Relaxed structures: R-3m Bi4Se3(0001) on Pm-3m NbIr3(111)

7 cells of Bi4Se3(0001) on 4 of NbIr3(111), with [1-540] along [10-1]; the film is strained by −2.8% and −2.8% in the plane and +4.9% along its normal. The learned potential PET-MAD placed the film on the substrate, for up to three pairs of terminations. DFT then relaxed up to 6 Å on each side of the interface, with the rest of the substrate held and the rest of the film rigid, and the same atoms of each slab alone.

The interface (28 Bi, 72 Ir, 24 Nb and 21 Se atoms), relaxed in r2SCAN+rVV10:
145
Lattice="10.9962 0 0 -5.4981 9.523 0 0 0 40.32" pbc="T T F"
Ir 0.002 1.622 7.206
Nb 2.752 1.585 7.188
Ir 5.5 1.622 7.206
Nb 8.25 1.585 7.188
Ir -1.345 3.947 7.208
Ir 1.343 3.946 7.206
Ir 4.153 3.947 7.208
Ir 6.841 3.946 7.206
Nb 0.003 6.347 7.188
Nb 5.501 6.347 7.188
Ir -2.747 6.383 7.206
Ir 2.751 6.383 7.206
Ir -4.094 8.708 7.208
Ir -1.406 8.708 7.206
Ir 1.404 8.708 7.208
Ir 4.092 8.708 7.206
Nb -0.004 3.176 9.331
Nb 5.494 3.176 9.331
Nb -2.753 7.938 9.331
Nb 2.745 7.938 9.331
Ir 1.377 0.796 9.38
Ir 4.12 0.794 9.378
Ir 6.875 0.796 9.38
Ir 9.618 0.794 9.378
Ir 2.748 3.171 9.379
Ir 8.246 3.171 9.379
Ir -1.372 5.558 9.38
Ir 1.37 5.555 9.378
Ir 4.126 5.558 9.38
Ir 6.869 5.555 9.378
Ir -0.001 7.932 9.379
Ir 5.497 7.932 9.379
Nb 0 0 11.634
Ir 2.749 0 11.634
Nb 5.498 0 11.634
Ir 8.247 0 11.634
Ir -1.374 2.381 11.634
Ir 1.375 2.381 11.634
Ir 4.124 2.381 11.634
Ir 6.873 2.381 11.634
Nb -2.749 4.761 11.634
Ir 0 4.761 11.634
Nb 2.749 4.761 11.634
Ir 5.498 4.761 11.634
Ir -4.124 7.142 11.634
Ir -1.374 7.142 11.634
Ir 1.375 7.142 11.634
Ir 4.124 7.142 11.634
Nb 2.751 1.587 13.838
Nb 8.25 1.59 13.837
Nb -0.001 6.349 13.836
Nb 5.501 6.346 13.832
Ir 0.007 1.586 13.878
Ir 5.496 1.586 13.878
Ir -1.371 3.969 13.879
Ir 1.378 3.964 13.876
Ir 4.124 3.961 13.874
Ir 6.878 3.969 13.876
Ir -2.746 6.348 13.882
Ir 2.75 6.341 13.867
Ir -4.117 8.733 13.876
Ir -1.373 8.732 13.878
Ir 1.374 8.729 13.867
Ir 4.129 8.733 13.864
Ir 1.359 0.784 16.145
Ir 4.141 0.786 16.131
Ir 6.857 0.783 16.111
Ir 9.635 0.792 16.114
Ir 2.753 3.193 16.136
Ir 8.255 3.198 16.128
Ir 1.379 5.543 16.111
Ir 4.113 5.543 16.107
Ir 6.888 5.547 16.128
Ir -1.39 5.551 16.148
Nb 2.751 7.933 16.127
Ir -0.007 7.954 16.123
Ir 5.499 7.959 16.102
Nb -0.004 3.179 16.198
Nb 5.518 3.185 16.181
Nb -2.753 7.928 16.185
Ir 2.754 0.021 18.34
Ir 4.136 2.384 18.313
Ir 6.89 2.36 18.311
Ir 9.611 2.365 18.329
Nb 2.742 4.769 18.317
Ir 5.485 4.787 18.334
Ir 1.398 7.146 18.261
Ir 4.109 7.148 18.255
Ir 6.843 7.147 18.299
Ir 2.755 9.501 18.262
Nb 5.484 9.504 18.334
Ir 1.403 2.369 18.353
Nb -2.734 4.782 18.365
Ir 0.013 4.765 18.353
Ir -1.358 7.148 18.361
Nb 0.02 9.522 18.351
Bi -0.062 3.113 20.61
Bi 6.167 3.522 20.649
Bi -2.999 7.816 20.632
Bi 2.987 1.652 20.652
Bi 0.202 6.854 20.679
Bi 8.19 0.885 20.784
Bi 4.564 6.532 20.819
Bi -2.435 4.959 22.025
Bi 5.165 9.271 22.405
Bi 0.18 9.451 22.415
Bi 2.287 5.095 22.552
Bi 4.678 3.418 23.432
Bi 6.241 6.089 23.601
Bi 2.625 8.028 23.698
Se 7.085 1.346 26.237
Se 7.856 5.433 26.238
Se 0.02 2.709 26.263
Se 3.946 4.074 26.268
Se 0.799 6.786 26.252
Se 4.738 8.138 26.267
Se -2.339 9.516 26.252
Bi 9.442 0.891 27.824
Bi 2.373 2.252 27.824
Bi 6.3 3.612 27.824
Bi -0.769 4.972 27.824
Bi 3.158 6.333 27.824
Bi -3.911 7.693 27.824
Bi 0.016 9.054 27.824
Se 0.801 0.44 29.7
Se 4.728 1.8 29.7
Se 8.655 3.16 29.7
Se 1.586 4.521 29.7
Se 5.514 5.881 29.7
Se -1.555 7.242 29.7
Se 2.372 8.602 29.7
Bi 7.086 1.347 31.654
Bi 0.017 2.707 31.654
Bi 3.944 4.068 31.654
Bi -3.125 5.428 31.654
Bi 0.802 6.788 31.654
Bi 4.729 8.149 31.654
Bi -2.34 9.509 31.654
Se 9.442 0.891 33.186
Se 2.373 2.252 33.186
Se 6.3 3.612 33.186
Se -0.769 4.973 33.186
Se 3.159 6.333 33.186
Se -3.91 7.694 33.186
Se 0.017 9.054 33.186

The strained slab of R-3m Bi4Se3(0001) alone (28 Bi and 21 Se atoms), relaxed in r2SCAN+rVV10:
49
Lattice="10.9962 0 0 -5.4981 9.523 0 0 0 25.6" pbc="T T F"
Bi 9.404 0.935 7.071
Bi 2.335 2.295 7.068
Bi 6.264 3.656 7.071
Bi -0.807 5.016 7.07
Bi 3.122 6.376 7.07
Bi -3.948 7.736 7.07
Bi -0.02 9.097 7.069
Bi 0.756 0.477 8.851
Bi 4.682 1.837 8.85
Bi 8.61 3.198 8.853
Bi 1.541 4.558 8.85
Bi 5.467 5.919 8.852
Bi -1.601 7.279 8.851
Bi 2.326 8.639 8.851
Se 3.127 0.024 11.621
Se 7.054 1.384 11.621
Se -0.014 2.745 11.621
Se 3.913 4.105 11.621
Se -3.156 5.466 11.621
Se 0.771 6.826 11.621
Se 4.698 8.187 11.621
Bi 9.409 0.928 13.195
Bi 2.34 2.288 13.195
Bi 6.267 3.649 13.195
Bi -0.802 5.009 13.195
Bi 3.125 6.37 13.195
Bi -3.944 7.73 13.195
Bi -0.017 9.09 13.195
Se 0.768 0.476 15.07
Se 4.695 1.837 15.07
Se 8.622 3.197 15.07
Se 1.553 4.558 15.07
Se 5.481 5.918 15.07
Se -1.589 7.279 15.07
Se 2.339 8.639 15.07
Bi 3.125 0.023 17.024
Bi 7.053 1.384 17.024
Bi -0.017 2.744 17.024
Bi 3.911 4.104 17.024
Bi 7.838 5.465 17.024
Bi 0.769 6.825 17.024
Bi 4.696 8.186 17.024
Se 9.409 0.928 18.556
Se 2.34 2.289 18.556
Se 6.267 3.649 18.556
Se -0.802 5.01 18.556
Se 3.126 6.37 18.556
Se -3.943 7.73 18.556
Se -0.016 9.091 18.556

The interface (28 Bi, 72 Ir, 24 Nb and 21 Se atoms), relaxed in r2SCAN+rVV10:
145
Lattice="10.9962 0 0 -5.4981 9.523 0 0 0 38.4" pbc="T T F"
Ir 0.002 1.622 6.631
Nb 2.752 1.585 6.613
Ir 5.5 1.622 6.631
Nb 8.25 1.585 6.613
Ir -1.345 3.947 6.633
Ir 1.343 3.946 6.631
Ir 4.153 3.947 6.633
Ir 6.841 3.946 6.631
Nb 0.003 6.347 6.613
Nb 5.501 6.347 6.613
Ir -2.747 6.383 6.631
Ir 2.751 6.383 6.631
Ir -4.094 8.708 6.633
Ir -1.406 8.708 6.631
Ir 1.404 8.708 6.633
Ir 4.092 8.708 6.631
Ir 1.377 0.796 8.805
Ir 4.12 0.794 8.803
Ir 6.875 0.796 8.805
Ir 9.618 0.794 8.803
Nb -0.004 3.176 8.756
Ir 2.748 3.171 8.804
Nb 5.494 3.176 8.756
Ir 8.246 3.171 8.804
Ir -1.372 5.558 8.805
Ir 1.37 5.555 8.803
Ir 4.126 5.558 8.805
Ir 6.869 5.555 8.803
Nb -2.753 7.938 8.756
Ir -0.001 7.932 8.804
Nb 2.745 7.938 8.756
Ir 5.497 7.932 8.804
Nb 0 0 11.059
Ir 2.749 0 11.059
Nb 5.498 0 11.059
Ir 8.247 0 11.059
Ir -1.374 2.381 11.059
Ir 1.375 2.381 11.059
Ir 4.124 2.381 11.059
Ir 6.873 2.381 11.059
Nb -2.749 4.761 11.059
Ir 0 4.761 11.059
Nb 2.749 4.761 11.059
Ir 5.498 4.761 11.059
Ir -4.124 7.142 11.059
Ir -1.374 7.142 11.059
Ir 1.375 7.142 11.059
Ir 4.124 7.142 11.059
Ir 0.005 1.583 13.299
Nb 2.751 1.589 13.272
Ir 5.5 1.58 13.298
Nb 8.248 1.586 13.262
Ir -1.377 3.966 13.296
Ir 1.38 3.967 13.304
Ir 4.122 3.964 13.305
Ir 6.871 3.964 13.293
Ir -2.748 6.34 13.29
Nb 0.001 6.345 13.267
Ir 2.754 6.342 13.309
Nb 5.495 6.345 13.272
Ir -4.12 8.729 13.299
Ir -1.368 8.731 13.297
Ir 1.381 8.732 13.297
Ir 4.131 8.729 13.295
Ir 4.124 0.794 15.547
Ir 9.624 0.781 15.539
Ir 8.243 3.184 15.54
Ir -1.376 5.543 15.537
Ir 4.122 5.539 15.55
Ir 6.891 5.532 15.54
Ir 5.498 7.937 15.527
Ir -0.004 7.959 15.542
Ir 1.355 0.783 15.555
Ir 6.846 0.797 15.565
Nb 0.004 3.181 15.581
Ir 2.75 3.199 15.581
Nb 5.485 3.164 15.62
Ir 1.397 5.557 15.561
Nb -2.738 7.926 15.579
Nb 2.757 7.935 15.595
Ir -1.379 2.403 17.682
Ir 1.347 2.373 17.709
Ir 6.88 2.37 17.739
Ir -0.003 4.774 17.72
Ir 5.51 4.766 17.714
Ir -4.097 7.132 17.685
Ir -1.342 7.118 17.727
Ir 1.384 7.167 17.721
Ir 4.17 7.154 17.727
Ir -2.746 9.494 17.711
Ir 2.773 9.512 17.721
Ir 4.082 2.35 17.797
Nb 8.248 4.755 17.778
Nb -0.027 9.521 17.759
Nb 5.479 9.48 17.797
Nb 2.7 4.739 17.88
Se -0.179 1.725 19.692
Se -3.757 8.487 19.733
Se 1.542 8.742 19.743
Se 4.317 5.695 19.758
Se 7.54 3.3 19.961
Se 0.951 4.948 20.083
Se 3.987 2.084 20.309
Bi -1.748 6.529 20.355
Bi 8.771 1.123 21.82
Bi 1.554 2.721 21.824
Bi 2.43 6.848 21.836
Bi 5.232 8.248 21.819
Bi 5.553 3.918 21.888
Bi -0.871 9.153 21.928
Se 2.345 0.339 23.622
Se -0.914 2.953 23.605
Se 2.963 4.524 23.662
Se 6.144 1.836 23.795
Se 6.867 5.826 23.89
Se -0.154 7.19 23.916
Se 3.694 8.576 24.124
Bi -0.17 0.84 25.692
Bi 3.757 2.201 25.692
Bi 7.684 3.561 25.692
Bi 0.615 4.922 25.692
Bi 4.542 6.282 25.692
Bi -2.527 7.642 25.692
Bi 1.4 9.003 25.692
Se 8.47 1.295 27.252
Se 1.401 2.656 27.252
Se 5.328 4.016 27.252
Se -1.741 5.377 27.252
Se 2.186 6.737 27.252
Se 6.113 8.098 27.252
Se -0.956 9.458 27.252
Bi 2.178 0.397 30.027
Bi 6.105 1.758 30.027
Bi -0.964 3.118 30.027
Bi 2.963 4.479 30.027
Bi 6.89 5.839 30.027
Bi -0.179 7.199 30.027
Bi 3.748 8.56 30.027
Bi -0.178 0.852 31.837
Bi 3.749 2.212 31.837
Bi 7.676 3.572 31.837
Bi 0.607 4.933 31.837
Bi 4.534 6.293 31.837
Bi -2.535 7.654 31.837
Bi 1.393 9.014 31.837

The strained slab of R-3m Bi4Se3(0001) alone (28 Bi and 21 Se atoms), relaxed in r2SCAN+rVV10:
49
Lattice="10.9962 0 0 -5.4981 9.523 0 0 0 25.6" pbc="T T F"
Se -0.161 0.795 7.045
Se 3.766 2.155 7.045
Se 7.694 3.516 7.045
Se 0.625 4.876 7.045
Se 4.552 6.237 7.045
Se -2.517 7.597 7.045
Se 1.41 8.957 7.045
Bi 8.484 1.253 8.576
Bi 1.415 2.614 8.576
Bi 5.342 3.974 8.576
Bi -1.727 5.335 8.576
Bi 2.2 6.695 8.576
Bi 6.127 8.055 8.576
Bi -0.942 9.416 8.576
Se 2.196 0.343 10.514
Se 6.123 1.703 10.514
Se -0.946 3.063 10.514
Se 2.982 4.424 10.514
Se 6.909 5.784 10.514
Se -0.16 7.145 10.514
Se 3.767 8.505 10.514
Bi -0.162 0.794 12.407
Bi 3.765 2.154 12.407
Bi 7.693 3.515 12.407
Bi 0.624 4.875 12.407
Bi 4.551 6.236 12.407
Bi -2.518 7.596 12.407
Bi 1.409 8.957 12.407
Se 8.478 1.249 13.968
Se 1.409 2.61 13.968
Se 5.336 3.97 13.968
Se -1.733 5.33 13.968
Se 2.195 6.691 13.968
Se 6.122 8.051 13.968
Se -0.947 9.412 13.968
Bi 2.186 0.351 16.742
Bi 6.113 1.712 16.742
Bi -0.956 3.072 16.742
Bi 2.972 4.432 16.742
Bi 6.899 5.793 16.742
Bi -0.17 7.153 16.742
Bi 3.757 8.514 16.742
Bi -0.17 0.805 18.553
Bi 3.758 2.166 18.553
Bi 7.685 3.526 18.553
Bi 0.616 4.887 18.553
Bi 4.543 6.247 18.553
Bi -2.526 7.607 18.553
Bi 1.401 8.968 18.553
